Relaxed structures from a DFT study of Al(CH3)3I adsorbed on Mo(110)

They can include metastable forms and reference structures, such as a clean host or a free molecule. Learned potentials proposed many of the starting structures, and made any amorphous part.

A slab (AlC3H9IMo64), relaxed in rev-vdW-DF2 with the first 32 atoms held:
78
Lattice="10.9074 0 0 -3.6358 10.2836 0 0 0 25" pbc="T T F"
Mo 0 0 6
Mo 2.727 0 6
Mo 5.454 0 6
Mo 8.181 0 6
Mo -0.909 2.571 6
Mo 1.818 2.571 6
Mo 4.545 2.571 6
Mo 7.272 2.571 6
Mo -1.818 5.142 6
Mo 0.909 5.142 6
Mo 3.636 5.142 6
Mo 6.363 5.142 6
Mo -2.727 7.713 6
Mo 0 7.713 6
Mo 2.727 7.713 6
Mo 5.454 7.713 6
Mo 0.909 1.285 8.226
Mo 3.636 1.285 8.226
Mo 6.363 1.285 8.226
Mo 9.089 1.285 8.226
Mo 0 3.856 8.226
Mo 2.727 3.856 8.226
Mo 5.454 3.856 8.226
Mo 8.181 3.856 8.226
Mo -0.909 6.427 8.226
Mo 1.818 6.427 8.226
Mo 4.545 6.427 8.226
Mo 7.272 6.427 8.226
Mo -1.818 8.998 8.226
Mo 0.909 8.998 8.226
Mo 3.636 8.998 8.226
Mo 6.363 8.998 8.226
Mo 1.832 2.576 10.444
Mo 5.453 7.698 10.444
Mo 2.72 0.005 10.463
Mo 5.455 0.006 10.461
Mo 8.176 0.002 10.476
Mo 10.905 0.002 10.47
Mo 4.554 2.563 10.468
Mo 7.273 2.57 10.457
Mo 9.995 2.575 10.476
Mo 0.912 5.142 10.465
Mo 3.638 5.14 10.461
Mo 6.373 5.136 10.468
Mo 9.085 5.139 10.461
Mo -0.003 7.715 10.468
Mo 2.728 7.71 10.465
Mo 8.174 7.718 10.463
Mo 0.941 1.268 12.63
Mo 3.61 1.277 12.592
Mo 9.019 1.336 12.573
Mo 0.031 3.889 12.564
Mo 2.73 3.861 12.609
Mo 5.45 3.86 12.563
Mo -0.9 6.446 12.601
Mo 1.831 6.419 12.604
Mo 4.542 6.424 12.608
Mo 7.271 6.456 12.591
Mo -1.78 8.972 12.604
Mo 0.895 8.984 12.601
Mo 3.616 8.959 12.564
Mo 6.39 8.975 12.63
Mo 6.333 1.264 12.697
Mo 8.191 3.893 12.697
H 6.91 0.416 14.712
H 9.183 3.636 14.704
H 5.841 1.912 14.898
H 7.416 4.147 14.895
I 10.309 0.424 14.958
C 6.456 1.147 15.439
C 8.344 3.824 15.433
H 5.756 0.544 16.037
H 8.682 4.686 16.027
Al 7.954 2.097 16.322
C 8.584 1.66 18.127
H 8.572 0.577 18.323
H 9.605 2.028 18.311
H 7.929 2.132 18.879

A slab (AlC3H9IMo64), relaxed in rev-vdW-DF2 with the first 32 atoms held:
78
Lattice="10.9074 0 0 -3.6358 10.2836 0 0 0 25" pbc="T T F"
Mo 0 0 6
Mo 2.727 0 6
Mo 5.454 0 6
Mo 8.181 0 6
Mo -0.909 2.571 6
Mo 1.818 2.571 6
Mo 4.545 2.571 6
Mo 7.272 2.571 6
Mo -1.818 5.142 6
Mo 0.909 5.142 6
Mo 3.636 5.142 6
Mo 6.363 5.142 6
Mo -2.727 7.713 6
Mo 0 7.713 6
Mo 2.727 7.713 6
Mo 5.454 7.713 6
Mo 0.909 1.285 8.226
Mo 3.636 1.285 8.226
Mo 6.363 1.285 8.226
Mo 9.089 1.285 8.226
Mo 0 3.856 8.226
Mo 2.727 3.856 8.226
Mo 5.454 3.856 8.226
Mo 8.181 3.856 8.226
Mo -0.909 6.427 8.226
Mo 1.818 6.427 8.226
Mo 4.545 6.427 8.226
Mo 7.272 6.427 8.226
Mo -1.818 8.998 8.226
Mo 0.909 8.998 8.226
Mo 3.636 8.998 8.226
Mo 6.363 8.998 8.226
Mo 0.017 0.01 10.446
Mo 1.817 2.568 10.464
Mo 4.549 2.573 10.463
Mo 7.258 2.577 10.462
Mo 9.994 2.573 10.469
Mo 0.905 5.145 10.461
Mo 3.635 5.136 10.467
Mo 6.357 5.139 10.462
Mo 9.084 5.145 10.455
Mo 0.011 7.708 10.461
Mo 2.727 7.709 10.476
Mo 5.453 7.719 10.47
Mo 8.179 7.712 10.46
Mo -0.903 10.282 10.461
Mo 1.824 10.278 10.459
Mo 4.546 10.282 10.475
Mo 0.909 1.279 12.599
Mo 3.632 1.266 12.592
Mo 6.354 1.288 12.602
Mo 9.088 1.303 12.589
Mo -0.017 3.837 12.587
Mo 2.705 3.82 12.553
Mo 8.165 3.869 12.599
Mo -0.915 6.419 12.597
Mo 4.593 6.447 12.562
Mo 7.33 6.405 12.602
Mo -1.818 8.999 12.604
Mo 0.91 8.993 12.604
Mo 6.412 8.985 12.606
Mo 3.573 9.056 12.646
Mo 5.475 3.84 12.695
Mo 1.768 6.423 12.668
H 1.816 5.178 14.716
H 4.35 3.6 14.754
H 5.819 4.711 14.877
H 2.083 6.986 14.927
I 4.979 8.21 14.965
C 4.984 4.223 15.437
C 2.064 5.994 15.444
H 5.457 3.522 16.143
H 1.207 6.042 16.135
Al 3.851 5.649 16.246
C 4.251 6.252 18.071
H 5.331 6.36 18.25
H 3.768 7.21 18.315
H 3.879 5.509 18.798

A slab (AlC3H9IMo64), relaxed in rev-vdW-DF2 with the first 32 atoms held:
78
Lattice="10.9074 0 0 -3.6358 10.2836 0 0 0 25" pbc="T T F"
Mo 0 0 6
Mo 2.727 0 6
Mo 5.454 0 6
Mo 8.181 0 6
Mo -0.909 2.571 6
Mo 1.818 2.571 6
Mo 4.545 2.571 6
Mo 7.272 2.571 6
Mo -1.818 5.142 6
Mo 0.909 5.142 6
Mo 3.636 5.142 6
Mo 6.363 5.142 6
Mo -2.727 7.713 6
Mo 0 7.713 6
Mo 2.727 7.713 6
Mo 5.454 7.713 6
Mo 0.909 1.285 8.226
Mo 3.636 1.285 8.226
Mo 6.363 1.285 8.226
Mo 9.089 1.285 8.226
Mo 0 3.856 8.226
Mo 2.727 3.856 8.226
Mo 5.454 3.856 8.226
Mo 8.181 3.856 8.226
Mo -0.909 6.427 8.226
Mo 1.818 6.427 8.226
Mo 4.545 6.427 8.226
Mo 7.272 6.427 8.226
Mo -1.818 8.998 8.226
Mo 0.909 8.998 8.226
Mo 3.636 8.998 8.226
Mo 6.363 8.998 8.226
Mo 0.921 5.148 10.443
Mo 4.544 10.267 10.444
Mo 2.724 0.002 10.468
Mo 5.455 0 10.467
Mo 10.901 0.004 10.463
Mo -0.911 2.573 10.471
Mo 1.812 2.575 10.463
Mo 4.548 2.577 10.462
Mo 7.275 2.568 10.474
Mo 3.636 5.14 10.463
Mo 6.364 5.138 10.459
Mo 9.084 5.145 10.48
Mo 0.003 7.712 10.465
Mo 2.729 7.713 10.462
Mo 5.465 7.705 10.469
Mo 8.176 7.709 10.46
Mo 0.953 1.256 12.606
Mo 3.629 1.28 12.606
Mo 6.344 1.259 12.576
Mo 9.118 1.258 12.624
Mo 0.035 3.838 12.627
Mo 5.434 3.837 12.643
Mo 2.703 3.854 12.593
Mo 8.098 3.897 12.59
Mo 1.821 6.432 12.609
Mo 4.532 6.428 12.566
Mo -0.882 6.459 12.564
Mo -1.81 9.015 12.6
Mo 0.922 8.992 12.603
Mo 3.633 8.995 12.607
Mo 6.364 9.023 12.59
Mo 7.277 6.452 12.706
H 8.242 6.193 14.705
H 6.424 6.566 14.839
I 9.422 2.969 14.943
H 5.021 4.057 14.93
C 7.371 6.357 15.401
H 5.771 2.536 15.543
C 5.537 3.581 15.804
H 7.624 7.266 15.965
Al 7.104 4.64 16.368
H 4.75 3.541 16.579
C 7.976 4.346 18.102
H 8.995 4.76 18.139
H 8.031 3.281 18.373
H 7.396 4.85 18.895

A slab (AlC3H9IMo64), relaxed in rev-vdW-DF2 with the first 32 atoms held:
78
Lattice="10.9074 0 0 -3.6358 10.2836 0 0 0 25" pbc="T T F"
Mo 0 0 6
Mo 2.727 0 6
Mo 5.454 0 6
Mo 8.181 0 6
Mo -0.909 2.571 6
Mo 1.818 2.571 6
Mo 4.545 2.571 6
Mo 7.272 2.571 6
Mo -1.818 5.142 6
Mo 0.909 5.142 6
Mo 3.636 5.142 6
Mo 6.363 5.142 6
Mo -2.727 7.713 6
Mo 0 7.713 6
Mo 2.727 7.713 6
Mo 5.454 7.713 6
Mo 0.909 1.285 8.226
Mo 3.636 1.285 8.226
Mo 6.363 1.285 8.226
Mo 9.089 1.285 8.226
Mo 0 3.856 8.226
Mo 2.727 3.856 8.226
Mo 5.454 3.856 8.226
Mo 8.181 3.856 8.226
Mo -0.909 6.427 8.226
Mo 1.818 6.427 8.226
Mo 4.545 6.427 8.226
Mo 7.272 6.427 8.226
Mo -1.818 8.998 8.226
Mo 0.909 8.998 8.226
Mo 3.636 8.998 8.226
Mo 6.363 8.998 8.226
Mo 8.195 0.009 10.446
Mo 0.004 0.002 10.465
Mo 1.821 2.572 10.463
Mo 4.533 2.576 10.463
Mo 7.267 2.57 10.466
Mo 9.995 2.572 10.465
Mo -1.818 5.145 10.463
Mo 0.916 5.121 10.454
Mo 3.631 5.141 10.462
Mo 6.36 5.144 10.459
Mo -2.725 7.715 10.457
Mo 0.004 7.71 10.472
Mo 2.724 7.718 10.47
Mo 5.449 7.713 10.465
Mo -0.903 10.279 10.459
Mo 1.821 10.281 10.474
Mo 0.9 1.272 12.589
Mo 3.633 1.279 12.596
Mo 6.364 1.301 12.59
Mo 9.086 1.288 12.601
Mo -0.024 3.842 12.577
Mo 5.458 3.866 12.591
Mo 8.183 3.85 12.604
Mo -0.932 6.424 12.592
Mo 1.846 6.422 12.582
Mo 4.605 6.404 12.6
Mo 7.276 6.43 12.604
Mo -1.824 8.988 12.609
Mo 0.832 9.046 12.646
Mo 3.674 8.985 12.613
Mo 6.362 8.998 12.607
Mo 2.735 3.849 12.695
H 1.798 3.603 14.755
H 3.396 4.569 14.824
I 2.211 8.11 14.937
C 2.621 4.006 15.399
H -0.597 5.309 15.574
H 3.123 3.151 15.876
Al 1.772 5.335 16.62
C -0.184 5.503 16.58
H -0.537 6.496 16.901
H -0.646 4.763 17.257
H 3.927 6.294 17.696
C 2.903 6.082 18.041
H 2.491 7.007 18.474
H 2.993 5.354 18.866

A slab (AlC3H9IMo64), relaxed in rev-vdW-DF2 with the first 32 atoms held:
78
Lattice="10.9074 0 0 -3.6358 10.2836 0 0 0 25" pbc="T T F"
Mo 0 0 6
Mo 2.727 0 6
Mo 5.454 0 6
Mo 8.181 0 6
Mo -0.909 2.571 6
Mo 1.818 2.571 6
Mo 4.545 2.571 6
Mo 7.272 2.571 6
Mo -1.818 5.142 6
Mo 0.909 5.142 6
Mo 3.636 5.142 6
Mo 6.363 5.142 6
Mo -2.727 7.713 6
Mo 0 7.713 6
Mo 2.727 7.713 6
Mo 5.454 7.713 6
Mo 0.909 1.285 8.226
Mo 3.636 1.285 8.226
Mo 6.363 1.285 8.226
Mo 9.089 1.285 8.226
Mo 0 3.856 8.226
Mo 2.727 3.856 8.226
Mo 5.454 3.856 8.226
Mo 8.181 3.856 8.226
Mo -0.909 6.427 8.226
Mo 1.818 6.427 8.226
Mo 4.545 6.427 8.226
Mo 7.272 6.427 8.226
Mo -1.818 8.998 8.226
Mo 0.909 8.998 8.226
Mo 3.636 8.998 8.226
Mo 6.363 8.998 8.226
Mo 6.361 5.116 10.432
Mo 2.725 0.02 10.456
Mo 5.454 0 10.463
Mo -0.907 2.566 10.469
Mo 1.812 2.577 10.451
Mo 4.545 2.571 10.451
Mo 7.286 2.566 10.463
Mo 0.898 5.15 10.468
Mo 3.629 5.145 10.468
Mo -1.822 5.157 10.454
Mo -0.003 7.717 10.467
Mo 2.728 7.712 10.459
Mo 5.463 7.703 10.464
Mo 8.174 7.713 10.462
Mo 4.553 10.259 10.458
Mo 7.263 10.28 10.495
Mo 3.656 1.293 12.58
Mo 6.328 1.271 12.574
Mo 8.144 3.823 12.636
Mo 0.026 3.888 12.575
Mo 2.759 3.869 12.583
Mo 5.43 3.854 12.585
Mo -0.869 6.396 12.629
Mo 4.531 6.435 12.593
Mo 7.259 6.384 12.586
Mo 1.808 6.46 12.619
Mo -1.768 8.979 12.585
Mo 0.925 8.982 12.614
Mo 3.642 9 12.609
Mo 0.92 1.342 12.72
Mo 9.086 1.332 12.693
Mo 6.321 9.019 12.689
H 2.12 1.763 14.59
C 8.552 2.559 14.62
H 8.001 3.573 14.644
Al 10.358 0.485 14.911
I 7.907 7.802 14.907
C 1.296 1.336 15.22
H 7.835 1.941 15.189
H 9.41 2.781 15.282
H 1.782 0.541 15.81
H 1.033 2.173 15.891
H 5.021 9.873 16.638
C 9.604 0.146 16.704
H 9.406 1.091 17.236
H 6.662 9.844 17.328
